Relaxed structures: amorphous SiO2/HfO2 with an oxide layer of 75% Cs and 25% Y

Each slab has the added oxide between SiO2 below and HfO2 above. Learned potentials melted, quenched and relaxed it. DFT then relaxed only its middle, for up to 12 steps.

A slab (Cs6Hf24O102Si24Y2), relaxed in r2SCAN:
158
Lattice="10.5 0 0 0 10.5 0 0 0 30" pbc="T T F"
O 0.461 9.756 5.135
O 0.655 1.933 5.24
O 9.621 7.134 5.33
O 3.019 0.403 5.568
O 9.746 4.379 5.634
Si 1.363 0.512 5.744
Si 9.87 8.713 5.829
O 8.379 9.39 5.819
Si 10.28 2.947 6.225
O 5.738 10.232 6.248
Si 9.252 5.818 6.278
Si 4.124 10.233 6.625
O 7.651 5.815 6.684
O 3.642 8.702 6.686
O 8.962 2.128 6.763
O 4.944 6.432 6.762
Si 7.14 9.61 6.876
O 2.16 6.698 7.225
O 0.056 8.493 7.282
O 1.25 0.537 7.361
Si 3.674 7.267 7.397
O 0.745 3.134 7.541
Si 6.43 6.566 7.476
O 6.796 8.162 7.539
O 10.139 5.967 7.634
Si 0.728 7.141 7.877
O 7.773 0.113 7.989
O 4.055 0.388 8.119
Si 8.644 1.46 8.215
Si 0.999 1.764 8.398
O 7.694 2.605 8.916
O 10.011 1.326 9.038
O 6.143 5.999 8.998
O 3.961 7.389 8.992
O 4.111 2.555 9.315
O 0.878 7.088 9.446
Si 4.544 0.997 9.524
O 1.828 1.65 9.741
O 6.075 1.028 10.014
Si 5.257 7.06 9.995
O 1.662 9.465 10.096
O 3.218 4.772 10.345
Si 6.941 2.382 10.367
Si 4.157 3.448 10.646
O 5.987 8.379 10.633
O 3.744 0.276 10.732
Si 1.192 8.052 10.681
Si 2.122 0.388 10.777
O 5.813 3.538 10.856
Cs 9.496 5.117 10.951
O 8.134 2.353 11.415
O 4.775 6.336 11.387
O 2.332 7.217 11.505
O 10.356 8.105 11.514
Si 3.217 5.867 11.567
O 3.449 2.819 11.967
O 1.388 0.569 12.15
Si 6.571 8.814 12.146
O 7.937 7.951 12.286
O 6.865 10.396 12.4
Y 9.785 1.395 12.544
O 0.798 3.199 12.834
O 2.817 5.086 12.932
Si 9.445 8.295 12.893
Si 2.377 3.409 13.103
O 9.601 9.852 13.272
O 5.56 8.352 13.364
Si 6.889 0.757 13.869
Cs 6.388 4.311 13.914
O 9.928 7.268 13.986
Cs 1.954 8.937 14.038
O 5.51 1.541 14.079
O 8.222 1.658 14.084
O 2.829 2.981 14.584
Si 5.725 8.898 14.929
O 6.921 10.002 14.949
O 4.329 9.451 15.446
Y 3.865 1.171 15.588
O 6.386 7.679 15.792
Cs 2.982 5.737 15.881
Cs 10.232 3.227 15.98
Cs 9.364 9.03 16.239
O 1.942 0.764 16.936
O 5.169 1.436 17.147
Si 6.656 6.847 17.149
O 5.447 5.769 17.227
O 8.194 6.336 17.227
O 6.432 7.665 18.588
Hf 1.517 0.904 18.802
O 10.336 2.151 18.838
O 0.07 4.84 18.807
O 3.255 4.756 18.876
O 10.234 10.138 18.852
O 7.088 10.24 18.861
Hf 5.436 1.084 18.988
O 7.127 2.31 19.014
O 3.317 7.308 18.979
O 0.043 7.352 18.955
O 3.391 1.787 19.129
Hf 4.999 5.959 19.243
Hf 8.861 5.99 19.16
O 6.946 5.215 19.299
Hf 8.684 0.862 19.431
Hf 1.67 6.01 19.448
O 1.863 9.785 20.076
O 4.97 9.839 20.129
Hf 6.858 8.768 20.313
Hf 10.424 8.77 20.37
Hf 3.377 3.311 20.454
Hf 10.478 3.434 20.463
Hf 6.936 3.621 20.533
Hf 3.437 8.626 20.493
O 5.037 4.553 20.692
O 8.825 4.602 20.694
O 8.561 7.388 20.66
O 8.642 9.866 20.805
O 1.575 2.069 20.886
O 5.249 2.111 20.885
O 1.662 4.62 20.858
O 5.211 7.353 20.894
O 8.752 2.108 20.994
O 1.636 7.376 20.98
O 10.416 3.249 22.581
O 3.413 3.25 22.578
O 6.915 3.251 22.578
O 3.416 8.501 22.576
O 6.918 8.502 22.575
O 10.418 8.502 22.574
O 3.415 0.723 22.771
O 6.917 0.725 22.772
O 10.415 0.722 22.774
O 3.416 5.974 22.773
O 6.913 5.973 22.773
O 10.412 5.974 22.775
Hf 1.665 1.837 23.062
Hf 5.166 1.838 23.06
Hf 8.667 1.839 23.064
Hf 1.664 7.087 23.058
Hf 5.165 7.089 23.059
Hf 8.663 7.087 23.061
Hf 3.414 4.501 24.163
Hf 6.912 4.501 24.163
Hf 10.414 4.501 24.164
Hf 10.415 9.749 24.162
Hf 3.415 9.752 24.16
Hf 6.916 9.752 24.16
O 1.665 3.206 24.535
O 5.164 3.205 24.533
O 8.666 3.207 24.535
O 1.664 8.456 24.529
O 5.167 8.457 24.53
O 8.665 8.456 24.532
O 1.666 0.397 24.588
O 5.165 0.397 24.585
O 8.664 0.398 24.59
O 1.664 5.647 24.586
O 5.164 5.647 24.587
O 8.661 5.647 24.589

A slab (Cs6Hf24O102Si24Y2), relaxed in r2SCAN:
158
Lattice="10.5 0 0 0 10.5 0 0 0 30" pbc="T T F"
O 3.448 8.718 5.069
O 0.634 7.739 5.224
O 6.03 9.548 5.199
O 8.596 8.468 5.558
O 4.009 0.845 5.665
O 7.993 0.663 5.83
Si 2.166 7.961 5.795
Si 4.506 9.771 5.78
O 9.42 3.087 5.949
O 9.349 5.873 6.041
O 2.666 6.396 6.021
Si 7.485 9.611 5.972
O 3.148 3.468 6.133
Si 9.773 7.464 6.113
O 10.472 0.589 6.215
Si 9.185 1.55 6.509
Si 3.411 1.947 6.728
Si 2.521 4.906 6.729
Si 9.834 4.478 6.754
O 0.948 4.583 6.903
O 1.863 9.152 6.909
Si 1.078 0.036 7.271
O 2.069 1.305 7.386
O 4.611 9.432 7.378
O 7.209 9.273 7.535
O 10.144 7.732 7.69
O 4.399 2.02 8.025
O 8.902 1.745 8.109
O 3.348 5.159 8.086
O 9.188 4.302 8.243
Si 5.838 8.989 8.333
O 0.243 10.16 8.611
O 5.655 7.423 8.721
Si 10.393 8.612 9.017
Si 4.679 1.083 9.401
O 5.67 10.243 9.388
Si 9.023 1.943 9.677
Si 8.759 4.708 9.72
Si 3.432 5.474 9.659
O 7.593 5.806 9.693
O 1.161 7.917 9.684
O 3.256 0.516 9.989
O 5.012 5.183 9.981
Si 6.101 6.389 9.953
O 9.166 8.52 10.086
O 0.083 2.067 10.168
O 8.263 3.271 10.284
O 2.322 4.422 10.272
O 8.312 0.711 10.424
O 3.176 6.878 10.404
O 10.11 5.167 10.5
O 5.327 2.007 10.594
Si 1.041 4.819 11.184
Si 1.808 7.699 11.166
O 6.122 7.044 11.434
Si 2.98 0.063 11.534
Si 0.484 1.989 11.748
Si 9.358 8.396 11.707
O 2.749 8.974 11.705
Si 8.341 0.654 12.037
O 1.688 0.956 12.044
O 1.445 6.18 11.981
O 0.414 8.348 12.065
Si 5.407 1.674 12.207
O 0.862 3.535 12.199
O 4.274 0.498 12.433
O 8.55 7.148 12.352
O 9.639 1.519 12.535
O 8.635 9.638 12.474
O 6.932 1.152 12.637
Si 6.987 6.938 12.84
Cs 4.013 5.418 13.111
O 5.207 2.882 13.223
O 7.003 5.48 13.574
O 6.35 7.902 13.937
Cs 10.088 5.525 14.233
Y 6.881 3.505 14.618
O 8.962 2.899 14.915
Cs 10.055 9.603 15.275
Y 6.419 6.796 15.823
O 5.362 4.762 16.166
O 7.927 4.869 16.433
O 6.827 2.425 16.547
O 8.263 7.576 16.452
Cs 2.554 4.925 16.628
Cs 4.156 0.621 16.912
Hf 9.004 2.81 16.856
O 0.352 7.223 17.148
O 10.095 1.228 17.331
Hf 9.122 6.182 17.513
O 5.449 7.87 17.51
O 10.238 4.311 17.657
Hf 6.27 3.968 17.794
O 1.832 2.469 18.625
Cs 7.466 10.073 18.552
O 7.921 3.038 18.691
O 7.186 5.755 18.742
O 2.147 9.543 18.725
Hf 0.738 0.74 19.026
O 5.078 2.835 18.959
Hf 0.686 7.963 18.976
O 1.576 5.864 19.109
O 10.088 9.57 19.125
Hf 5.585 7.095 19.281
O 4.448 5.485 19.36
O 9.453 6.915 19.412
Hf 0.754 3.889 19.495
O 10.147 2.057 20.066
O 4.422 0.41 20.222
O 4.138 7.859 20.405
Hf 2.911 6.072 20.544
Hf 8.375 2.731 20.592
O 9.571 4.441 20.624
Hf 8.174 5.935 20.614
Hf 3.008 9.586 20.582
Hf 5.005 2.143 20.731
O 6.82 1.341 20.931
O 6.899 7.498 20.864
O 1.662 7.808 20.933
O 1.662 0.523 20.976
O 6.947 4.246 21.072
O 1.998 4.302 21.065
O 3.025 2.543 22.685
O 8.275 2.533 22.686
O 3.027 6.031 22.679
O 8.276 6.035 22.683
O 3.027 9.534 22.684
O 8.277 9.529 22.685
O 0.498 2.537 22.876
O 5.75 2.532 22.878
O 0.501 6.035 22.872
O 5.751 6.032 22.875
O 0.503 9.537 22.878
O 5.751 9.531 22.876
Hf 1.615 0.788 23.168
Hf 6.866 0.782 23.169
Hf 1.618 4.286 23.166
Hf 6.866 4.284 23.168
Hf 1.618 7.783 23.163
Hf 6.869 7.781 23.169
Hf 4.281 2.534 24.267
Hf 9.531 2.534 24.269
Hf 4.282 6.031 24.264
Hf 9.534 6.032 24.266
Hf 4.282 9.531 24.266
Hf 9.533 9.532 24.267
O 2.989 0.789 24.638
O 8.238 0.783 24.639
O 2.99 4.289 24.641
O 8.241 4.286 24.639
O 2.991 7.783 24.635
O 8.241 7.784 24.642
O 0.179 0.785 24.694
O 5.429 0.78 24.691
O 0.182 4.284 24.691
O 5.431 4.282 24.692
O 0.183 7.782 24.688
O 5.431 7.781 24.692

A slab (Cs6Hf24O102Si24Y2), relaxed in r2SCAN:
158
Lattice="10.5 0 0 0 10.5 0 0 0 30" pbc="T T F"
O 0.962 0.732 5.21
O 6.463 9.793 5.156
O 8.982 10.395 5.217
O 3.79 0.089 5.438
O 8.366 7.775 5.394
O 9.45 2.54 5.458
O 7.145 3.904 5.537
Si 7.912 9.303 5.735
Si 9.97 1.032 5.817
O 9.337 5.275 5.767
O 4.889 5.607 5.84
O 4.597 8.189 5.885
Si 5.062 9.721 5.994
Si 2.286 0.317 6.074
O 4.737 3.018 6.08
Si 8.681 3.822 6.105
Si 5.747 4.28 6.272
Si 9.066 6.73 6.449
Si 4.341 6.861 6.745
O 0.046 7.358 6.779
O 1.889 9.407 6.786
O 2.49 1.681 6.947
O 2.732 6.909 7.091
Si 3.699 2.698 7.27
Si 1.471 7.931 7.343
O 9.979 0.842 7.433
O 7.829 9.237 7.369
O 5.452 10.163 7.534
O 8.748 3.639 7.725
O 8.011 6.479 7.709
O 3.157 4.156 7.81
O 6.177 4.528 7.823
O 5.326 6.929 8.055
O 0.675 4.201 8.449
Si 6.609 5.971 8.43
Si 6.807 9.943 8.424
O 4.516 2.015 8.489
O 7.707 0.72 8.929
Si 9.359 0.781 8.925
O 1.22 8.231 8.906
Si 9.764 3.731 8.988
Si 2.178 4.424 9.091
O 9.736 2.203 9.653
O 6.431 9.09 9.727
O 9.909 9.989 9.76
Si 3.617 1.889 9.876
O 2.337 5.752 9.856
O 2.848 0.444 9.952
O 2.517 3.05 10.009
O 6.721 5.928 10.003
O 9.303 4.785 10.128
Si 0.306 8.656 10.137
O 9.938 7.427 10.708
O 4.009 8.763 10.873
Si 5.619 8.934 11.105
Si 2.82 9.844 11.139
O 4.576 1.92 11.212
Si 9.648 5.892 11.322
O 1.373 9.155 11.311
Cs 7.277 2.891 11.393
Si 6.637 6.137 11.616
O 6.169 7.691 11.932
O 5.834 10.273 12.012
O 8.197 6.091 12.083
O 5.702 5.131 12.351
O 0.159 5.383 12.405
Cs 2.878 6.037 12.363
O 3.264 0.114 12.548
Si 4.723 0.874 12.46
Cs 10.334 2.503 13.573
O 5.234 1.572 13.799
Cs 9.489 7.625 14.345
O 7.593 2.975 14.424
Si 6.282 2.225 14.904
Cs 5.427 6.387 14.924
O 9.41 10.439 15.125
O 5.38 3.388 15.679
O 6.694 1.255 16.137
O 7.028 8.813 16.297
Hf 8.27 10.478 16.576
Cs 1.595 0.185 16.66
O 7.655 5.722 16.856
Si 4.486 3.447 17.057
Y 7.619 3.518 17.142
O 3.83 4.91 17.067
O 3.683 2.099 17.421
O 9.127 1.812 17.47
Hf 7.487 7.488 17.659
O 9.195 8.846 17.679
O 5.619 3.448 18.296
O 5.768 7.523 18.863
Y 4.268 5.56 19.128
O 2.984 0.101 19.324
O 8.271 3.565 19.267
O 3.051 7.409 19.331
O 0.212 0.202 19.4
O 5.468 0.156 19.36
O 8.131 0.185 19.389
Hf 9.407 1.849 19.508
Hf 4.231 1.871 19.481
O 3.179 3.672 19.535
O 8.392 7.297 19.504
Hf 9.462 9.076 19.706
Hf 4.383 8.979 19.768
O 0.804 5.488 20.437
O 0.586 2.33 20.568
O 5.929 5.393 20.555
Hf 1.7 0.214 20.841
O 5.821 2.18 20.81
O 0.617 8.704 20.801
Hf 6.83 0.272 20.929
Hf 7.148 3.813 20.911
Hf 1.829 3.864 20.944
Hf 1.836 7.089 20.932
Hf 7.027 7.091 20.935
O 5.811 8.862 21.161
O 3.062 1.81 21.323
O 8.34 1.911 21.353
O 3.174 5.538 21.437
O 3.101 9.05 21.398
O 8.324 9.067 21.406
O 8.26 5.474 21.488
O 1.917 0.224 23.047
O 7.169 0.23 23.033
O 7.17 3.726 23.033
O 1.919 7.212 23.046
O 7.172 7.224 23.03
O 1.917 3.714 23.054
O 4.44 0.226 23.23
O 9.694 0.226 23.242
O 4.442 3.724 23.236
O 9.695 3.724 23.245
O 4.443 7.222 23.227
O 9.698 7.227 23.237
Hf 3.322 1.974 23.532
Hf 8.579 1.976 23.525
Hf 3.325 5.472 23.532
Hf 8.58 5.476 23.521
Hf 3.327 8.972 23.524
Hf 8.582 8.976 23.522
Hf 0.662 0.222 24.633
Hf 5.91 0.227 24.615
Hf 0.66 3.721 24.638
Hf 5.914 3.726 24.618
Hf 0.662 7.221 24.631
Hf 5.913 7.226 24.613
O 1.953 1.966 25.011
O 7.201 1.98 24.99
O 1.952 5.471 25.006
O 7.202 5.48 24.985
O 1.954 8.967 24.994
O 4.762 8.976 25.045
O 7.201 8.977 24.983
O 4.762 1.976 25.052
O 10.01 1.973 25.062
O 4.762 5.479 25.052
O 10.009 5.476 25.058
O 10.011 8.974 25.059

A slab (Cs6Hf24O102Si24Y2), relaxed in r2SCAN:
158
Lattice="10.5 0 0 0 10.5 0 0 0 30" pbc="T T F"
O 3.967 4.629 5.087
O 3.258 1.998 5.322
O 1.226 3.705 5.378
O 4.621 7.228 5.42
Si 2.859 3.557 5.682
O 6.643 5.344 5.75
Si 5.016 5.669 5.834
O 9.304 4.615 6.13
O 6.356 9.007 6.084
O 3.869 9.921 6.139
O 9.648 1.973 6.15
O 8.404 7.239 6.188
O 8.76 9.915 6.311
Si 10.417 3.417 6.361
Si 4.815 8.59 6.354
Si 8.084 5.656 6.515
Si 3.644 0.997 6.569
Si 7.81 8.662 6.716
Si 8.967 0.831 7.099
O 5.014 1.647 7.157
O 2.965 3.715 7.293
O 4.716 5.544 7.412
O 2.458 1.23 7.711
O 7.546 1.38 7.657
O 0.539 3.223 7.879
O 4.599 8.04 7.883
O 8.011 5.58 8.143
O 2.336 6.853 8.067
Si 2.073 2.758 8.245
Si 6.07 1.26 8.305
Si 3.93 6.607 8.309
O 7.625 8.585 8.349
O 9.85 0.458 8.393
O 5.637 10.237 8.673
O 10.43 6.488 8.867
O 0.984 8.976 8.959
Si 1.241 7.309 9.235
Si 8.897 5.977 9.413
Si 6.821 9.447 9.484
Si 0.06 10.174 9.627
O 5.856 2.084 9.705
O 2.216 2.799 9.815
O 4.718 6.427 9.764
O 7.549 0.277 10.204
O 9.294 4.634 10.208
O 7.708 6.68 10.263
O 0.946 0.816 10.445
O 6.045 8.53 10.525
O 9.608 9.27 10.587
O 1.706 6.687 10.688
Si 6.081 6.864 10.707
Cs 3.517 10.027 10.701
Si 0.922 2.503 10.818
Si 6.842 1.59 10.928
O 9.869 2.414 11.279
O 7.517 2.981 11.422
Si 8.955 3.755 11.506
O 1.182 3.921 11.607
Si 1.877 5.42 11.889
O 5.946 6.412 12.181
Si 9.288 8.948 12.165
O 6.192 0.964 12.294
O 3.34 5.25 12.346
O 9.438 7.367 12.422
O 7.753 9.328 12.542
O 9.065 4.695 12.825
O 10.304 9.943 12.945
O 0.917 5.942 13.125
Si 7.067 0.033 13.383
Si 9.818 6.097 13.371
Cs 5.504 4.114 13.584
Cs 3.91 7.637 13.67
O 8.307 0.892 13.993
Si 9.783 0.121 14.381
O 6.029 10.033 14.502
O 9.506 6.315 14.92
O 0.272 1.121 15.042
O 9.308 9.27 15.149
Cs 2.876 1.484 16.029
Cs 8.815 3.153 16.092
O 4.105 5.385 16.147
O 7.063 7.075 16.168
Hf 9.17 7.761 16.37
Hf 6.108 9.285 16.389
O 4.481 8.039 16.649
Y 2.047 5.99 16.922
O 0.652 7.837 16.914
Hf 5.493 6.367 17.105
O 0.645 4.404 17.248
O 7.876 9.3 17.307
O 5.112 10.443 17.486
O 9.274 7.452 18.51
O 2.774 4.863 18.679
O 2.436 7.325 18.738
O 9.72 2.401 18.843
O 5.716 5.28 18.817
O 5.989 7.847 18.777
Y 3.985 9.023 18.808
O 2.66 2.313 18.892
O 5.744 2.507 18.865
Hf 0.965 3.47 18.953
Hf 0.648 8.442 19
O 1.975 10.024 19.197
Hf 7.931 8.763 19.295
Hf 4.3 3.754 19.369
O 9.767 9.81 19.672
O 7.436 0.072 19.964
Cs 8.624 5.014 20.127
O 4.378 0.01 20.331
Hf 9.304 1.206 20.356
Hf 5.96 1.312 20.401
O 0.903 4.775 20.419
Hf 2.59 1.002 20.454
Hf 2.359 6.131 20.473
Hf 5.678 6.584 20.478
O 0.892 7.611 20.808
O 4.12 7.709 20.84
O 0.74 1.947 20.858
O 4.203 5.13 20.858
O 7.454 7.605 20.902
O 7.711 2.374 20.979
O 4.146 2.452 20.973
O 2.429 1.151 22.581
O 5.926 1.153 22.579
O 9.425 1.151 22.576
O 2.429 6.401 22.579
O 5.922 6.402 22.581
O 9.427 6.4 22.577
O 2.43 3.678 22.772
O 5.923 3.679 22.773
O 9.428 3.676 22.772
O 2.429 8.928 22.773
O 5.925 8.93 22.771
O 9.427 8.928 22.772
Hf 0.679 2.562 23.059
Hf 4.176 2.561 23.064
Hf 7.676 2.562 23.061
Hf 0.677 7.814 23.058
Hf 4.177 7.811 23.062
Hf 7.676 7.813 23.061
Hf 2.429 5.148 24.163
Hf 5.926 5.147 24.165
Hf 9.428 5.148 24.16
Hf 2.429 10.397 24.164
Hf 5.928 10.399 24.163
Hf 9.428 10.401 24.161
O 0.673 1.194 24.533
O 4.181 1.192 24.539
O 7.679 1.192 24.536
O 0.674 6.442 24.53
O 4.177 6.441 24.537
O 7.679 6.439 24.531
O 0.68 4 24.587
O 4.175 3.998 24.594
O 7.676 3.998 24.587
O 4.178 9.249 24.59
O 0.68 9.252 24.585
O 7.676 9.25 24.587

A slab (Cs6Hf24O102Si24Y2), relaxed in r2SCAN:
158
Lattice="10.5 0 0 0 10.5 0 0 0 31" pbc="T T F"
O 2.502 4.258 5.492
O 5.231 5.897 5.714
O 10.445 3.09 5.91
Si 3.899 4.96 6.141
O 7.493 2.953 6.336
O 7.966 6.501 6.371
Si 1.437 3.488 6.505
O 4.702 3.563 6.469
Si 9.06 3.06 6.851
Si 6.396 6.218 6.858
O 0.376 6.528 6.884
O 3.147 6.063 7.114
O 2.119 2.193 7.169
Si 6.14 3.351 7.218
Si 9.309 6.097 7.254
O 9.16 4.525 7.495
O 5.918 7.503 7.714
O 6.425 4.864 7.795
Si 1.668 5.991 7.804
O 9.197 1.808 7.884
O 1.319 4.409 7.865
O 5.834 2.175 8.288
O 3.481 0.656 8.534
O 5.696 10.062 8.452
Si 2.323 1.757 8.722
O 9.209 6.753 8.702
Si 6.169 8.598 8.873
Si 5.029 0.92 8.952
O 7.749 8.847 9.065
O 0.892 1.212 9.243
O 1.892 6.64 9.284
Si 9.854 1.72 9.367
Si 8.936 7.959 9.686
O 2.999 2.796 9.776
O 10.221 8.877 10.01
O 9.781 3.152 10.123
O 5.452 8.194 10.287
O 9.186 0.681 10.4
O 5.053 1.377 10.53
Cs 7.222 4.162 10.62
O 1.303 4.509 10.8
Si 1.765 6.058 10.81
O 8.41 7.229 11.017
Si 3.874 2.376 11.107
Si 10.061 10.019 11.172
O 3.282 5.981 11.266
Si 0.091 3.701 11.451
O 4.525 3.701 11.775
O 5.701 6.095 11.848
O 0.737 6.821 11.803
O 0.947 10.485 11.806
Si 5.49 7.742 11.885
O 2.998 1.549 12.143
Si 4.334 5.264 12.246
O 9.691 4.752 12.295
O 0.511 2.453 12.353
Si 8.321 8.036 12.437
O 9.138 9.438 12.361
O 6.791 8.476 12.536
Si 1.517 1.218 12.719
O 4.226 8.011 12.854
Si 10.378 6.108 13.058
O 9.082 7.061 13.462
O 4.029 5.5 13.787
O 1.552 0.804 14.256
O 0.7 5.752 14.312
Si 4.336 7.123 14.367
O 2.349 3.238 14.713
O 5.842 7.254 14.767
Cs 5.978 10.254 15.138
Cs 8.779 3.822 15.333
Si 2.234 1.828 15.44
O 3.168 7.271 15.425
Y 2.304 5.116 15.816
O 3.621 1.246 15.977
Cs 10.231 9.415 16.06
O 8.326 0.934 16.348
O 1.132 1.746 16.667
O 0.672 4.318 16.94
O 6.559 3.195 17.282
Cs 6.22 6.604 17.409
Y 4.618 2.463 17.568
O 3.357 4.281 17.594
Si 0.672 2.924 17.748
Hf 7.751 1.716 17.98
Cs 2.772 9.528 18.223
O 5.93 0.577 18.296
O 9.63 2.828 18.253
O 1.558 2.801 19.151
O 0.635 0.404 19.455
O 4.92 8.372 19.526
O 8.237 0.405 19.574
O 4.65 5.585 19.639
O 7.92 5.551 19.627
O 0.605 8.104 19.572
O 8.026 8.389 19.62
O 4.61 2.988 19.7
O 0.933 5.274 19.68
O 7.769 3.021 19.832
Hf 2.871 4.439 19.766
Hf 6.399 9.647 19.852
Hf 9.607 4.439 19.994
Hf 9.82 9.581 20.122
Hf 6.235 4.445 20.233
O 2.903 0.637 20.995
Hf 1.131 1.583 20.998
Hf 1.048 6.973 21.149
O 6.179 0.663 21.188
O 2.804 5.884 21.2
Hf 7.989 7.041 21.227
Hf 4.457 7.184 21.153
Hf 8.091 1.669 21.291
Hf 4.438 1.776 21.321
O 9.694 5.867 21.428
O 9.833 3.093 21.468
O 2.737 3.175 21.541
O 9.821 0.563 21.6
O 6.267 5.936 21.56
O 2.762 8.287 21.665
O 9.714 8.37 21.737
O 6.34 8.488 21.666
O 6.208 3.166 21.776
O 1.014 1.998 23.328
O 4.511 1.998 23.329
O 8.013 2 23.328
O 1.014 7.248 23.331
O 4.512 7.248 23.332
O 8.016 7.249 23.331
O 1.019 4.525 23.525
O 4.518 4.524 23.525
O 8.018 4.527 23.523
O 1.017 9.774 23.524
O 4.517 9.774 23.525
O 8.017 9.775 23.522
Hf 2.767 3.41 23.815
Hf 6.268 3.411 23.812
Hf 9.768 3.412 23.812
Hf 2.767 8.66 23.816
Hf 6.267 8.662 23.814
Hf 9.767 8.661 23.815
Hf 1.018 0.747 24.913
Hf 4.518 0.747 24.913
Hf 8.018 0.747 24.911
Hf 1.019 5.996 24.915
Hf 4.519 5.995 24.915
Hf 8.019 5.996 24.914
O 2.764 2.04 25.288
O 6.265 2.041 25.284
O 9.765 2.041 25.284
O 2.77 4.848 25.34
O 6.27 4.849 25.338
O 9.769 4.849 25.338
O 2.764 7.289 25.29
O 6.265 7.29 25.286
O 9.767 7.291 25.288
O 2.768 10.098 25.339
O 6.269 10.1 25.338
O 9.767 10.099 25.338

A slab (Cs6Hf24O102Si24Y2), relaxed in r2SCAN:
158
Lattice="10.5 0 0 0 10.5 0 0 0 30" pbc="T T F"
O 4.016 4.548 5.272
O 9.2 5.596 5.344
O 1.372 5.433 5.391
O 5.059 8.904 5.353
O 6.581 5.103 5.478
O 3.246 7.139 5.451
O 7.426 7.683 5.517
O 5.934 2.507 5.636
O 7.062 10.428 5.59
O 8.515 2.015 5.739
O 2.529 9.743 5.73
O 0.161 3.307 5.912
Si 5.436 4.038 5.943
Si 2.9 5.617 5.859
Si 7.759 6.128 5.926
O 0.315 0.647 6.042
Si 3.629 8.592 6.023
Si 6.535 8.962 6.019
Si 0.003 4.905 6.065
Si 7.073 1.446 6.169
Si 9.963 1.967 6.441
Si 1.467 10.311 6.815
O 2.956 5.472 7.484
O 7.894 6.068 7.537
O 0.84 8.974 7.533
O 5.168 4.098 7.558
O 10.377 5.223 7.664
O 3.792 8.636 7.659
O 6.391 8.9 7.658
O 7.075 1.338 7.788
O 2.117 0.875 7.888
O 5.305 6.587 8.018
O 9.82 1.981 8.062
Si 4.356 5.309 8.283
O 4.625 1.343 8.367
Si 5.158 8.145 8.4
Si 9.157 5.873 8.517
Si 10.462 8.713 8.88
O 9.38 9.925 8.91
Si 6.096 1.576 9.023
O 9.639 7.312 9.039
Si 3.163 1.185 9.158
Si 9.881 0.934 9.336
O 6.478 3.037 9.68
O 8.693 4.83 9.697
O 4.04 5.266 9.852
O 5.091 8.286 9.969
O 0.764 0.763 10.125
O 3.102 10.394 10.121
O 6.197 0.42 10.154
O 0.897 8.662 10.18
O 8.72 1.52 10.295
O 3.167 2.421 10.324
Si 7.428 4.095 10.463
O 6.502 5.351 10.903
Si 1.782 9.818 10.956
Si 4.907 5.367 11.229
Cs 0.766 4.008 11.399
Si 4.442 8.313 11.449
Si 5.913 0.364 11.746
O 2.9 8.625 11.653
O 7.997 3.374 11.817
Si 8.461 1.791 11.867
Si 3.719 2.593 11.944
O 4.487 4.06 12.035
O 4.654 6.771 12.012
O 4.843 1.455 12.162
Cs 8.534 8.175 12.246
O 5.475 9.36 12.209
O 7.329 0.773 12.441
O 1.114 10.17 12.386
O 9.82 1.655 12.655
O 2.714 2.587 13.156
Si 0.123 0.416 13.466
O 9.586 9.904 14.124
Cs 2.547 7.75 14.438
O 0.923 1.19 14.571
Hf 2.818 1.866 15.435
O 3.556 0.081 15.494
Cs 6.816 3.865 15.934
Cs 6.502 10.029 16.075
Y 10.274 0.386 16.44
O 4.29 2.663 16.386
O 1.22 9.16 16.52
O 8.457 1.546 16.838
O 1.452 1.816 16.898
O 4.301 8.094 16.956
Hf 2.95 9.6 17.223
Cs 1.088 6.425 17.671
O 10.157 0.548 18.634
O 2.997 0.601 18.6
O 6.454 0.809 18.701
O 6.781 3.366 18.686
O 9.586 8.37 18.724
Hf 8.279 1.805 18.836
Y 4.709 2.179 18.827
O 10.036 3.176 18.836
O 6.488 8.699 18.822
O 2.759 3.301 18.888
Hf 4.681 7.504 18.937
Hf 1.244 1.948 19.049
O 2.896 8.58 18.986
O 3.633 5.899 19.227
O 6.269 6.158 19.211
Hf 7.999 7.44 19.374
O 8.553 5.644 20.077
O 1.071 5.588 20.228
Hf 6.682 4.479 20.316
Hf 10.091 9.709 20.314
O 8.305 0.43 20.404
Hf 2.814 4.585 20.404
Hf 6.39 10.082 20.384
O 1.25 0.55 20.534
Hf 10.06 4.373 20.478
Hf 2.93 9.897 20.497
O 4.662 0.608 20.593
O 4.817 3.607 20.714
O 4.761 8.482 20.817
O 1.222 3.115 20.915
O 8.223 3.188 20.877
O 8.187 8.471 20.966
O 1.183 8.593 20.964
O 2.986 4.425 22.541
O 6.488 4.426 22.541
O 9.986 4.425 22.54
O 2.985 9.677 22.553
O 6.487 9.676 22.551
O 9.984 9.676 22.556
O 2.986 1.896 22.74
O 6.483 1.897 22.741
O 9.984 1.897 22.742
O 6.484 7.149 22.744
O 9.986 7.15 22.746
O 2.986 7.151 22.745
Hf 1.236 3.011 23.022
Hf 4.735 3.01 23.024
Hf 8.234 3.012 23.023
Hf 1.236 8.264 23.038
Hf 4.736 8.262 23.035
Hf 8.235 8.264 23.036
Hf 2.985 0.427 24.135
Hf 6.484 0.425 24.134
Hf 9.983 0.429 24.136
Hf 2.985 5.672 24.127
Hf 6.484 5.672 24.127
Hf 9.984 5.671 24.127
O 1.235 4.376 24.497
O 4.736 4.376 24.498
O 8.238 4.377 24.497
O 1.236 9.631 24.512
O 4.739 9.629 24.509
O 8.233 9.63 24.512
O 1.235 1.573 24.552
O 4.733 1.571 24.555
O 8.233 1.573 24.553
O 1.235 6.817 24.556
O 4.734 6.816 24.557
O 8.233 6.817 24.556
